Relaxed structures: I4/mcm Ta2Ni(110) on Pnnm FeAs2(101)

5 cells of Ta2Ni(110) on 3 of FeAs2(101), with [1-1-3] along [1-1-1]; the film is strained by +2.5% and −1.2% in the plane and −0.2% along its normal. The learned potential PET-MAD placed the film on the substrate, for up to three pairs of terminations. DFT then relaxed up to 6 Å on each side of the interface, with the rest of the substrate held and the rest of the film rigid, and the same atoms of each slab alone.

The interface (108 As, 54 Fe, 30 Ni and 60 Ta atoms), relaxed in r2SCAN+rVV10:
252
Lattice="5.9521 5.9724 0 -11.9042 5.9724 0 0 0 48" pbc="T T F"
As 0.867 1.219 7.095
As -3.843 4.206 7.089
As 2.109 4.206 7.089
As -5.085 7.192 7.095
As 0.867 7.192 7.095
As -3.843 10.178 7.089
Fe -3.034 2.101 7.52
Fe -5.891 5.087 7.517
Fe 0.061 5.087 7.517
Fe -8.986 8.074 7.52
Fe -3.034 8.074 7.52
Fe -5.891 11.059 7.517
As -0.834 2.955 7.666
As -8.092 5.944 7.666
As -2.14 5.944 7.666
As 3.812 5.944 7.666
As -6.786 8.928 7.666
As -0.834 8.928 7.666
As -3.793 2.828 9.533
As 2.159 2.828 9.533
As -11.085 5.809 9.533
As -5.133 5.809 9.533
As 0.819 5.809 9.533
As -3.793 8.8 9.533
Fe -5.963 3.637 9.968
Fe -0.011 3.637 9.968
Fe -8.916 6.624 9.966
Fe -2.964 6.624 9.966
Fe 2.988 6.624 9.966
Fe -5.963 9.609 9.968
As -0.828 1.507 10.371
As -8.098 4.496 10.371
As -2.146 4.496 10.371
As 3.806 4.496 10.371
As -6.78 7.479 10.371
As -0.828 7.479 10.371
As -5.134 4.431 12.008
As 0.818 4.431 12.008
As -9.746 7.417 12.008
As -3.794 7.417 12.008
As 2.158 7.417 12.008
As -5.134 10.403 12.008
Fe 0 2.266 12.457
Fe -8.928 5.252 12.457
Fe -2.976 5.252 12.457
Fe 2.976 5.252 12.457
Fe -5.952 8.238 12.457
Fe 0 8.238 12.457
As -2.158 3.087 12.905
As -6.77 6.073 12.905
As -0.818 6.073 12.905
As 5.134 6.073 12.905
As -8.11 9.059 12.905
As -2.158 9.059 12.905
As -5.134 3.058 14.521
As 0.818 3.058 14.521
As -9.746 6.044 14.521
As -3.794 6.044 14.521
As 2.158 6.044 14.521
As -5.134 9.03 14.521
Fe 0 0.893 14.97
Fe -2.976 3.879 14.97
Fe 2.976 3.879 14.97
Fe -5.952 6.865 14.97
Fe 0 6.865 14.97
Fe -2.976 9.851 14.97
As -2.158 1.714 15.418
As -6.77 4.7 15.418
As -0.818 4.7 15.418
As -8.11 7.686 15.418
As -2.158 7.686 15.418
As -6.77 10.672 15.418
As 0.818 1.685 17.034
As -3.794 4.671 17.034
As 2.158 4.671 17.034
As -5.134 7.657 17.034
As 0.818 7.657 17.034
As -3.794 10.643 17.034
Fe -2.976 2.506 17.483
Fe -5.952 5.492 17.483
Fe 0 5.492 17.483
Fe -8.928 8.478 17.483
Fe -2.976 8.478 17.483
Fe -5.952 11.464 17.483
As -0.818 3.327 17.931
As -8.11 6.313 17.931
As -2.158 6.313 17.931
As 3.794 6.313 17.931
As -6.77 9.299 17.931
As -0.818 9.299 17.931
As -3.794 3.298 19.547
As 2.158 3.298 19.547
As -11.086 6.284 19.547
As -5.134 6.284 19.547
As 0.818 6.284 19.547
As -3.794 9.27 19.547
Fe -5.952 4.119 19.995
Fe 0 4.119 19.995
Fe -8.928 7.105 19.995
Fe -2.976 7.105 19.995
Fe 2.976 7.105 19.995
Fe -5.952 10.091 19.995
As -0.818 1.954 20.444
As -8.11 4.94 20.444
As -2.158 4.94 20.444
As 3.794 4.94 20.444
As -6.77 7.926 20.444
As -0.818 7.926 20.444
As -3.794 1.925 22.06
As -5.134 4.911 22.06
As 0.818 4.911 22.06
As -9.746 7.897 22.06
As -3.794 7.897 22.06
As -5.134 10.884 22.06
Fe 0 2.746 22.508
Fe -8.928 5.732 22.508
Fe -2.976 5.732 22.508
Fe 2.976 5.732 22.508
Fe -5.952 8.718 22.508
Fe 0 8.718 22.508
As -0.818 0.581 22.957
As -2.158 3.567 22.957
As -6.77 6.553 22.957
As -0.818 6.553 22.957
As -8.11 9.539 22.957
As -2.158 9.539 22.957
As -3.782 6.533 24.536
As -5.149 3.534 24.551
As 0.825 3.542 24.573
As -9.739 6.526 24.577
As 2.177 6.55 24.574
As -5.145 9.507 24.581
Fe -2.979 4.358 24.966
Fe 2.96 4.39 25.031
Fe -5.939 7.349 24.982
Fe 0.018 1.414 25.058
Fe 0.01 7.357 25.057
Fe -2.988 10.345 25.062
As -0.809 5.16 25.437
As 5.12 5.228 25.412
As -8.098 8.164 25.419
As -2.133 8.206 25.443
As -2.139 2.211 25.483
As -6.781 5.186 25.462
As -3.929 4.986 26.98
As -5.09 8.041 27.118
As 0.933 2.041 27.226
As 2.108 5.036 27.158
As 0.829 8.021 27.188
As -9.777 5.055 27.269
Fe -0.001 0.006 27.506
Fe -3.022 2.94 27.501
Fe -5.916 5.945 27.456
Fe -8.849 8.938 27.489
Fe -0.059 5.899 27.567
As -2.272 6.647 27.644
Fe -2.957 8.897 27.598
As -6.698 9.773 27.739
As -8.134 6.771 28.065
As -6.598 3.756 28.24
As 3.728 6.697 28.177
As -0.944 3.846 28.314
Ta 1.7 3.731 29.603
Ta -0.134 1.569 29.74
Ta -3.696 5.271 29.654
Ta 1.181 6.459 29.701
Ta -2.675 10.086 29.81
Ta -5.428 10.882 29.778
Ta -2.893 2.689 29.882
Ta -6.442 6.085 29.88
Ta -1.676 7.486 29.857
Ta -7.44 8.699 29.891
Ta -4.5 8.081 30.918
Ta -5.653 3.347 30.978
Ta -0.902 4.585 30.966
Ta 3.818 5.705 30.994
Ta -9.363 6.882 31.033
Ni 0.816 2.724 31.84
Ni -2.714 6.32 31.837
Ni -1.522 2.126 31.894
Ni 3.155 3.336 31.864
Ni -7.524 5.087 31.903
Ni -5.069 5.711 31.919
Ni -0.298 6.896 31.87
Ni 2.044 7.502 31.873
Ni -6.345 9.864 31.895
Ni -3.975 10.468 31.925
Ta 0.22 0.332 32.646
Ta -3.289 3.944 32.638
Ta 1.453 5.108 32.631
Ta -6.91 7.488 32.637
Ta -2.137 8.685 32.628
Ta 2.211 2.256 34.032
Ta -0.541 3.205 34.025
Ta 4.191 4.376 34.038
Ta -6.102 4.654 34.045
Ta -8.903 5.578 34.047
Ta -1.343 5.862 34.032
Ta -4.113 6.777 34.047
Ta 3.416 7.041 34.041
Ta 0.644 7.977 34.035
Ta -4.932 9.417 34.048
Ta 0.239 0.336 35.417
Ta -3.332 3.919 35.417
Ta 1.43 5.113 35.417
Ta -6.903 7.502 35.417
Ta -2.142 8.697 35.417
Ni -1.546 2.128 36.199
Ni 0.836 2.725 36.211
Ni 3.215 3.322 36.199
Ni -7.497 5.114 36.211
Ni -5.118 5.711 36.199
Ni -2.736 6.309 36.211
Ni -0.356 6.906 36.199
Ni 2.026 7.503 36.211
Ni -6.307 9.892 36.211
Ni -3.927 10.489 36.199
Ta -5.711 3.322 36.966
Ta -0.95 4.517 36.966
Ta 3.812 5.711 36.966
Ta -9.283 6.905 36.966
Ta -4.521 8.1 36.966
Ta -0.156 1.668 38.345
Ta -2.942 2.589 38.345
Ta 1.82 3.784 38.345
Ta -3.727 5.251 38.345
Ta -6.513 6.173 38.345
Ta 1.035 6.446 38.345
Ta -1.751 7.367 38.345
Ta -7.298 8.835 38.345
Ta -2.536 10.029 38.345
Ta -5.322 10.95 38.345
Ta -5.715 3.324 39.677
Ta -0.953 4.518 39.677
Ta 3.809 5.713 39.677
Ta -9.286 6.907 39.677
Ta -4.524 8.101 39.677
Ni 0.833 2.726 40.534
Ni -7.5 5.114 40.534
Ni -2.738 6.309 40.534
Ni 2.023 7.503 40.534
Ni -6.309 9.892 40.534
Ni -1.548 2.13 40.559
Ni 3.214 3.324 40.559
Ni -5.119 5.713 40.559
Ni -0.357 6.908 40.559
Ni -3.929 10.491 40.559
Ta 0.237 0.339 40.984
Ta -3.334 3.922 40.984
Ta 1.428 5.116 40.984
Ta -6.905 7.505 40.984
Ta -2.144 8.7 40.984

The strained slab of I4/mcm Ta2Ni(110) alone (30 Ni and 60 Ta atoms), relaxed in r2SCAN+rVV10:
90
Lattice="5.9521 5.9724 0 -11.9042 5.9724 0 0 0 25.6" pbc="T T F"
Ta -0.128 1.631 7.189
Ta -2.958 2.617 7.188
Ta 1.804 3.811 7.188
Ta -3.699 5.214 7.189
Ta -6.529 6.2 7.188
Ta 1.063 6.409 7.189
Ta -1.768 7.395 7.188
Ta -7.27 8.798 7.189
Ta -2.508 9.992 7.189
Ta -5.339 10.978 7.188
Ta -5.709 3.317 8.212
Ta -0.947 4.512 8.212
Ta 3.814 5.706 8.212
Ta -9.28 6.901 8.212
Ta -4.518 8.095 8.212
Ni 0.839 2.72 9.224
Ni -7.495 5.109 9.224
Ni -2.733 6.303 9.224
Ni 2.029 7.498 9.224
Ni -6.304 9.887 9.224
Ni -1.543 2.123 9.256
Ni 3.219 3.317 9.256
Ni -5.114 5.706 9.256
Ni -0.352 6.901 9.256
Ni -3.924 10.484 9.256
Ta 0.243 0.331 9.982
Ta -3.328 3.915 9.982
Ta 1.434 5.109 9.982
Ta -6.899 7.498 9.982
Ta -2.138 8.693 9.982
Ta 2.224 2.256 11.396
Ta -0.547 3.184 11.396
Ta 4.215 4.378 11.396
Ta -6.109 4.645 11.396
Ta -8.88 5.573 11.396
Ta -1.348 5.839 11.396
Ta -4.118 6.767 11.396
Ta 3.414 7.034 11.396
Ta 0.644 7.962 11.396
Ta -4.919 9.423 11.396
Ta 0.243 0.331 12.778
Ta -3.329 3.914 12.778
Ta 1.433 5.108 12.778
Ta -6.9 7.497 12.778
Ta -2.138 8.692 12.778
Ni -1.543 2.123 13.56
Ni 0.839 2.72 13.572
Ni 3.219 3.317 13.56
Ni -7.494 5.109 13.572
Ni -5.114 5.706 13.56
Ni -2.732 6.304 13.572
Ni -0.352 6.901 13.56
Ni 2.029 7.498 13.572
Ni -6.303 9.887 13.572
Ni -3.924 10.484 13.56
Ta -5.708 3.317 14.327
Ta -0.946 4.511 14.327
Ta 3.816 5.706 14.327
Ta -9.279 6.9 14.327
Ta -4.518 8.095 14.327
Ta -0.152 1.663 15.706
Ta -2.938 2.584 15.706
Ta 1.824 3.779 15.706
Ta -3.723 5.246 15.706
Ta -6.509 6.168 15.706
Ta 1.038 6.441 15.706
Ta -1.748 7.362 15.706
Ta -7.295 8.83 15.706
Ta -2.533 10.024 15.706
Ta -5.319 10.945 15.706
Ta -5.711 3.319 17.038
Ta -0.95 4.513 17.038
Ta 3.812 5.708 17.038
Ta -9.283 6.902 17.038
Ta -4.521 8.097 17.038
Ni -1.544 2.125 17.919
Ni 0.837 2.721 17.895
Ni 3.217 3.319 17.919
Ni -7.496 5.109 17.895
Ni -5.116 5.708 17.919
Ni -2.735 6.304 17.895
Ni -0.354 6.903 17.919
Ni 2.027 7.498 17.895
Ni -6.306 9.887 17.895
Ni -3.925 10.486 17.919
Ta 0.241 0.334 18.345
Ta -3.331 3.917 18.345
Ta 1.431 5.111 18.345
Ta -6.902 7.5 18.345
Ta -2.14 8.695 18.345

The interface (108 As, 54 Fe, 30 Ni and 60 Ta atoms), relaxed in r2SCAN+rVV10:
252
Lattice="5.9521 5.9724 0 -11.9042 5.9724 0 0 0 48" pbc="T T F"
As 0.867 1.219 7.185
As -3.843 4.206 7.179
As 2.109 4.206 7.179
As -5.085 7.192 7.185
As 0.867 7.192 7.185
As -3.843 10.178 7.179
Fe -3.034 2.101 7.61
Fe -5.891 5.087 7.607
Fe 0.061 5.087 7.607
Fe -8.986 8.074 7.61
Fe -3.034 8.074 7.61
Fe -5.891 11.059 7.607
As -0.834 2.955 7.756
As -8.092 5.944 7.755
As -2.14 5.944 7.755
As 3.812 5.944 7.755
As -6.786 8.928 7.756
As -0.834 8.928 7.756
As -3.793 2.828 9.622
As 2.159 2.828 9.622
As -11.085 5.809 9.623
As -5.133 5.809 9.623
As 0.819 5.809 9.623
As -3.793 8.8 9.622
Fe -5.963 3.637 10.058
Fe -0.011 3.637 10.058
Fe -8.916 6.624 10.056
Fe -2.964 6.624 10.056
Fe 2.988 6.624 10.056
Fe -5.963 9.609 10.058
As -0.828 1.507 10.46
As -8.098 4.496 10.461
As -2.146 4.496 10.461
As 3.806 4.496 10.461
As -6.78 7.479 10.46
As -0.828 7.479 10.46
As -5.134 4.431 12.098
As 0.818 4.431 12.098
As -9.746 7.417 12.098
As -3.794 7.417 12.098
As 2.158 7.417 12.098
As -5.134 10.403 12.098
Fe 0 2.266 12.546
Fe -8.928 5.252 12.546
Fe -2.976 5.252 12.546
Fe 2.976 5.252 12.546
Fe -5.952 8.238 12.546
Fe 0 8.238 12.546
As -2.158 3.087 12.995
As -6.77 6.073 12.995
As -0.818 6.073 12.995
As 5.134 6.073 12.995
As -8.11 9.059 12.995
As -2.158 9.059 12.995
As -5.134 3.058 14.611
As 0.818 3.058 14.611
As -9.746 6.044 14.611
As -3.794 6.044 14.611
As 2.158 6.044 14.611
As -5.134 9.03 14.611
Fe 0 0.893 15.059
Fe -2.976 3.879 15.059
Fe 2.976 3.879 15.059
Fe -5.952 6.865 15.059
Fe 0 6.865 15.059
Fe -2.976 9.851 15.059
As -2.158 1.714 15.508
As -6.77 4.7 15.508
As -0.818 4.7 15.508
As -8.11 7.686 15.508
As -2.158 7.686 15.508
As -6.77 10.672 15.508
As 0.818 1.685 17.124
As -3.794 4.671 17.124
As 2.158 4.671 17.124
As -5.134 7.657 17.124
As 0.818 7.657 17.124
As -3.794 10.643 17.124
Fe -2.976 2.506 17.572
Fe -5.952 5.492 17.572
Fe 0 5.492 17.572
Fe -8.928 8.478 17.572
Fe -2.976 8.478 17.572
Fe -5.952 11.464 17.572
As -0.818 3.327 18.021
As -8.11 6.313 18.021
As -2.158 6.313 18.021
As 3.794 6.313 18.021
As -6.77 9.299 18.021
As -0.818 9.299 18.021
As -3.794 3.298 19.637
As 2.158 3.298 19.637
As -11.086 6.284 19.637
As -5.134 6.284 19.637
As 0.818 6.284 19.637
As -3.794 9.27 19.637
Fe -5.952 4.119 20.085
Fe 0 4.119 20.085
Fe -8.928 7.105 20.085
Fe -2.976 7.105 20.085
Fe 2.976 7.105 20.085
Fe -5.952 10.091 20.085
As -0.818 1.954 20.534
As -8.11 4.94 20.534
As -2.158 4.94 20.534
As 3.794 4.94 20.534
As -6.77 7.926 20.534
As -0.818 7.926 20.534
As -3.794 1.925 22.149
As -5.134 4.911 22.149
As 0.818 4.911 22.149
As -9.746 7.897 22.149
As -3.794 7.897 22.149
As -5.134 10.884 22.149
Fe 0 2.746 22.598
Fe -8.928 5.732 22.598
Fe -2.976 5.732 22.598
Fe 2.976 5.732 22.598
Fe -5.952 8.718 22.598
Fe 0 8.718 22.598
As -0.818 0.581 23.047
As -2.158 3.567 23.047
As -6.77 6.553 23.047
As -0.818 6.553 23.047
As -8.11 9.539 23.047
As -2.158 9.539 23.047
As -5.135 3.534 24.64
As 2.166 6.536 24.648
As -9.732 6.564 24.64
As -5.169 9.521 24.637
As 0.8 3.538 24.688
As -3.782 6.53 24.677
Fe 0.016 1.383 25.101
Fe -2.988 4.383 25.087
Fe 2.962 4.376 25.138
Fe -5.946 7.375 25.114
Fe -2.997 10.334 25.091
Fe -0.004 7.371 25.154
As -6.798 5.185 25.438
As -2.13 2.211 25.508
As -0.848 5.213 25.556
As 5.125 5.199 25.553
As -8.077 8.184 25.587
As -2.163 8.17 25.62
As -9.847 4.988 27.033
As -3.919 4.97 27.223
As 2.09 5.064 27.191
As -5.108 8.036 27.215
As 0.901 8.005 27.246
As 0.907 2.04 27.305
Fe -6.011 5.914 27.45
Fe -2.957 2.937 27.514
Fe -5.957 11.92 27.589
Fe -0.032 5.952 27.659
Fe -8.891 8.884 27.654
Fe -3.015 8.904 27.7
As -0.642 3.801 28.036
As -6.919 3.963 28.101
As 3.834 6.736 28.138
As -2.388 6.618 28.255
As -6.632 9.804 28.315
As -8.053 6.805 28.396
Ta -10.181 5.505 29.466
Ta -0.544 7.87 29.544
Ta 2.833 4.402 29.666
Ta -5.474 6.661 29.656
Ta -2.161 2.955 29.796
Ni -0.168 1.237 30.026
Ni -4.811 9.046 30.034
Ni -1.28 5.407 30.082
Ni -9.68 7.942 30.068
Ni -2.454 9.663 30.134
Ni -3.72 4.867 30.19
Ni 1.044 6.045 30.211
Ni -7.302 8.476 30.153
Ni -6.077 4.333 30.283
Ni 3.427 6.624 30.448
Ta 0.439 3.619 31.015
Ta -3.018 7.285 30.992
Ta -6.562 10.837 31.046
Ta -7.895 6.098 31.105
Ta -4.392 2.475 31.243
Ta -10.645 6.819 32.315
Ta -3.896 10.093 32.318
Ta -2.299 4.441 32.393
Ta -5.08 5.393 32.417
Ta -0.344 6.52 32.36
Ta -5.882 8.036 32.356
Ta -8.684 8.896 32.379
Ta -1.125 9.217 32.399
Ta -1.471 1.754 32.473
Ta 2.433 5.557 32.474
Ta 0.464 3.683 33.777
Ta -7.873 6.083 33.811
Ta -3.096 7.281 33.772
Ta -6.642 10.848 33.78
Ta -4.296 2.498 33.868
Ni -0.123 1.3 34.588
Ni -6.076 4.285 34.576
Ni -3.694 4.883 34.588
Ni -1.315 5.48 34.576
Ni 1.067 6.077 34.588
Ni 3.447 6.674 34.576
Ni -9.648 7.869 34.576
Ni -7.266 8.466 34.588
Ni -4.886 9.063 34.576
Ni -2.504 9.661 34.588
Ta -1.909 3.09 35.371
Ta 2.853 4.284 35.371
Ta -10.242 5.479 35.371
Ta -5.48 6.673 35.371
Ta -0.718 7.868 35.371
Ta 0.86 2.369 36.715
Ta -4.677 3.817 36.715
Ta -7.473 4.758 36.715
Ta 0.084 5.011 36.715
Ta -2.711 5.952 36.715
Ta 4.846 6.206 36.715
Ta 2.051 7.147 36.715
Ta -8.249 7.4 36.715
Ta -3.487 8.595 36.715
Ta -6.282 9.536 36.715
Ta -1.912 3.09 38.148
Ta 2.85 4.284 38.148
Ta -10.245 5.479 38.148
Ta -5.483 6.673 38.148
Ta -0.722 7.868 38.148
Ni -0.123 1.298 38.853
Ni -6.074 4.285 38.861
Ni -3.695 4.882 38.853
Ni -1.313 5.479 38.861
Ni 1.067 6.076 38.853
Ni 3.449 6.674 38.861
Ni -9.646 7.868 38.861
Ni -7.266 8.465 38.853
Ni -4.884 9.062 38.861
Ni -2.504 9.66 38.853
Ta -4.289 2.494 39.887
Ta 0.473 3.688 39.887
Ta -7.86 6.077 39.887
Ta -3.098 7.272 39.887
Ta -6.669 10.855 39.887
Ta -1.535 1.816 40.888
Ta -2.283 4.372 40.885
Ta -5.106 5.4 40.888
Ta 2.479 5.566 40.885
Ta -0.344 6.594 40.888
Ta -10.616 6.761 40.885
Ta -5.854 7.955 40.885
Ta -8.677 8.983 40.888
Ta -1.092 9.15 40.885
Ta -3.916 10.178 40.888

The strained slab of I4/mcm Ta2Ni(110) alone (30 Ni and 60 Ta atoms), relaxed in r2SCAN+rVV10:
90
Lattice="5.9521 5.9724 0 -11.9042 5.9724 0 0 0 25.6" pbc="T T F"
Ta -1.934 3.089 7.193
Ta 2.828 4.284 7.193
Ta -10.267 5.478 7.193
Ta -5.505 6.673 7.193
Ta -0.743 7.867 7.193
Ni -0.148 1.298 7.633
Ni -3.719 4.881 7.633
Ni 1.043 6.075 7.633
Ni -7.29 8.464 7.633
Ni -2.529 9.659 7.633
Ni -6.1 4.284 7.668
Ni -1.338 5.478 7.668
Ni 3.423 6.673 7.668
Ni -9.671 7.867 7.668
Ni -4.91 9.062 7.668
Ta -4.314 2.492 8.532
Ta 0.447 3.686 8.532
Ta -7.886 6.075 8.532
Ta -3.124 7.27 8.532
Ta -6.695 10.853 8.532
Ta -1.538 1.759 9.853
Ta -2.329 4.419 9.852
Ta -5.109 5.343 9.853
Ta 2.433 5.613 9.853
Ta -0.347 6.537 9.853
Ta -10.662 6.808 9.852
Ta -5.9 8.002 9.853
Ta -8.68 8.926 9.853
Ta -1.138 9.197 9.853
Ta -3.918 10.121 9.853
Ta -4.314 2.492 11.265
Ta 0.447 3.687 11.265
Ta -7.886 6.076 11.264
Ta -3.124 7.27 11.265
Ta -6.695 10.854 11.265
Ni -0.147 1.298 12.044
Ni -6.101 4.284 12.032
Ni -3.719 4.881 12.044
Ni -1.339 5.478 12.032
Ni 1.043 6.076 12.044
Ni 3.423 6.673 12.032
Ni -9.672 7.867 12.032
Ni -7.29 8.465 12.044
Ni -4.91 9.061 12.032
Ni -2.528 9.659 12.044
Ta -1.933 3.088 12.827
Ta 2.829 4.283 12.827
Ta -10.266 5.477 12.827
Ta -5.504 6.672 12.827
Ta -0.743 7.866 12.827
Ta 0.836 2.367 14.171
Ta -4.702 3.815 14.171
Ta -7.497 4.756 14.171
Ta 0.06 5.01 14.171
Ta -2.735 5.951 14.171
Ta 4.822 6.204 14.171
Ta 2.026 7.145 14.171
Ta -8.273 7.399 14.171
Ta -3.511 8.593 14.171
Ta -6.307 9.534 14.171
Ta -1.936 3.088 15.604
Ta 2.825 4.282 15.604
Ta -10.269 5.477 15.604
Ta -5.508 6.671 15.604
Ta -0.746 7.866 15.604
Ni -0.148 1.297 16.31
Ni -6.099 4.283 16.318
Ni -3.719 4.88 16.31
Ni -1.337 5.477 16.318
Ni 1.043 6.075 16.31
Ni 3.425 6.672 16.318
Ni -9.67 7.866 16.318
Ni -7.29 8.463 16.31
Ni -4.908 9.061 16.318
Ni -2.528 9.658 16.31
Ta -4.313 2.492 17.344
Ta 0.449 3.687 17.344
Ta -7.884 6.075 17.344
Ta -3.122 7.27 17.344
Ta -6.694 10.853 17.344
Ta -1.559 1.815 18.345
Ta -2.307 4.37 18.341
Ta -5.13 5.398 18.345
Ta 2.455 5.565 18.341
Ta -0.369 6.593 18.345
Ta -10.64 6.759 18.341
Ta -5.878 7.954 18.341
Ta -8.701 8.982 18.345
Ta -1.117 9.148 18.341
Ta -3.94 10.176 18.345
